Relaxed point defects in InSb (P63mc)

Each is one defect in a periodic cell, named by the atoms that it adds and removes. Nearby atoms may have rearranged, and its site needn't be the most stable one. Unless it was free, the lattice is the bulk crystal's, which may come from another functional.

One interstitial Zn atom (In24Sb24Zn, charge +2), loosely relaxed in HSE06:
49
Lattice="9.195 0 -7.574 -4.5975 7.9631 -7.574 4.5975 7.9631 7.574" pbc="T T T"
In 4.634 5.344 -11.372
In 2.367 9.247 -11.39
In 7.02 9.339 -10.932
Sb 4.547 5.267 -8.552
Sb 2.247 9.237 -8.551
Sb 6.811 9.235 -8.214
In 9.07 2.662 -7.682
In 2.28 6.603 -7.562
In 6.838 14.531 -7.57
In 6.821 6.496 -7.507
In 4.452 10.625 -7.512
In 9.181 10.576 -7.496
Zn -2.47 9.151 -6.061
Sb 4.717 2.696 -4.786
Sb 6.925 14.575 -4.756
Sb 9.301 2.628 -4.737
Sb 2.399 6.649 -4.747
Sb 6.96 6.611 -4.699
Sb -2.246 6.705 -4.741
Sb -0.006 10.58 -4.746
Sb 4.623 10.617 -4.701
Sb 9.263 10.639 -4.69
In 0.117 5.346 -3.826
In 9.298 5.327 -3.792
In 2.34 9.281 -3.776
In 6.956 9.293 -3.785
In 4.658 13.262 -3.758
In 4.667 5.315 -3.742
Sb 2.189 1.256 -1.124
Sb -0.043 5.323 -0.985
Sb 9.153 5.263 -0.971
Sb 6.826 9.235 -0.953
Sb 2.231 9.256 -0.959
Sb -0.094 13.181 -0.986
Sb 4.532 5.265 -0.927
Sb 11.411 9.22 -0.944
Sb 4.598 13.229 -0.935
In 4.524 2.587 -0.081
In 2.227 14.456 -0.111
In 2.246 6.614 0.002
In 6.852 6.573 -0.018
In 4.527 10.564 -0.012
In 9.114 10.574 -0.041
Sb 6.95 6.58 2.816
Sb 2.353 6.665 2.817
Sb 4.611 10.648 2.82
In 6.987 9.301 3.488
In 4.623 5.31 3.751
In 2.36 9.294 3.816

One interstitial Zn atom (In24Sb24Zn, charge +1, atomic moments summing to 0.6 μB), relaxed in HSE06:
49
Lattice="9.195 0 -7.574 -4.5975 7.9631 -7.574 4.5975 7.9631 7.574" pbc="T T T"
Zn 4.599 7.962 -13.614
In 4.673 5.29 -11.313
Sb 4.591 5.304 -8.499
Sb 2.285 9.27 -8.502
Sb 6.895 9.289 -8.516
In 2.286 6.62 -7.556
In 6.876 6.637 -7.564
In 4.584 10.58 -7.568
Sb 7.005 14.66 -4.77
Sb 4.649 2.7 -4.737
Sb 9.25 2.689 -4.744
Sb -2.259 6.678 -4.749
Sb 2.363 6.693 -4.734
Sb 6.943 6.683 -4.742
Sb 9.26 10.634 -4.747
Sb 0.075 10.657 -4.746
Sb 4.672 10.654 -4.747
In 2.358 1.378 -3.795
In 0.099 5.342 -3.791
In 4.661 5.35 -3.782
In 9.257 5.39 -3.803
In -2.205 9.348 -3.759
In 2.374 9.345 -3.776
In 6.97 9.332 -3.778
In 0.073 13.303 -3.793
In 4.63 13.305 -3.802
In 6.931 1.398 -3.739
Sb 2.302 1.331 -0.958
Sb -0.022 5.331 -0.962
Sb 4.578 5.306 -0.957
Sb 9.127 5.258 -0.979
Sb 2.299 9.282 -0.952
Sb 6.905 9.283 -0.954
Sb 11.477 9.27 -0.962
Sb 4.624 13.243 -0.968
Sb -0.012 13.257 -0.962
In 11.417 6.576 -0.081
In 2.318 14.571 -0.06
In -0.019 2.666 -0.047
In 4.592 2.658 0.003
In 2.283 6.624 -0.004
In 6.861 6.63 -0.007
In 0.002 10.602 0.001
In 4.596 10.584 -0.007
In 9.188 10.604 0.013
Sb 2.371 6.665 2.825
Sb 6.949 6.688 2.82
Sb 4.654 10.66 2.822
In 2.372 9.321 3.775

One interstitial Zn atom (In24Sb24Zn), loosely relaxed in HSE06:
49
Lattice="9.195 0 -7.574 -4.5975 7.9631 -7.574 4.5975 7.9631 7.574" pbc="T T T"
Zn 4.587 7.961 -13.755
In 4.66 5.33 -11.353
In 2.372 9.328 -11.363
Sb 4.597 5.312 -8.521
Sb 2.293 9.271 -8.533
Sb 6.888 9.3 -8.546
In 4.593 2.653 -7.564
In 2.288 6.621 -7.568
In 6.886 6.649 -7.584
In 4.575 10.596 -7.573
In 9.185 10.598 -7.57
Sb 9.268 2.699 -4.771
Sb -2.239 6.672 -4.757
Sb 6.946 6.705 -4.755
Sb 0.101 10.668 -4.75
Sb 4.67 2.698 -4.737
Sb 2.35 6.671 -4.737
Sb 4.656 10.646 -4.744
Sb 9.266 10.644 -4.741
Sb 6.928 14.614 -4.744
In 2.386 1.357 -3.787
In 0.067 5.344 -3.778
In 4.667 5.359 -3.8
In 9.22 5.356 -3.796
In -2.192 9.348 -3.806
In 2.383 9.318 -3.771
In 6.968 9.345 -3.772
In 4.627 13.285 -3.756
Sb 2.313 1.334 -0.954
Sb -0.004 5.346 -0.957
Sb 4.584 5.317 -0.963
Sb 9.129 5.276 -0.974
Sb 11.483 9.276 -0.951
Sb 2.302 9.287 -0.939
Sb 6.902 9.283 -0.939
Sb 4.612 13.23 -0.934
Sb -0.021 13.257 -0.947
In -0.009 2.678 -0.044
In 4.609 2.662 -0.009
In 2.291 6.631 0.014
In 6.865 6.623 0.018
In 11.422 6.589 -0.03
In 4.599 10.587 0.029
In 2.305 14.578 -0.034
Sb 2.34 6.661 2.844
Sb 6.938 6.659 2.845
Sb 4.678 10.649 2.854
In 4.644 5.349 3.798
In 2.378 9.318 3.783
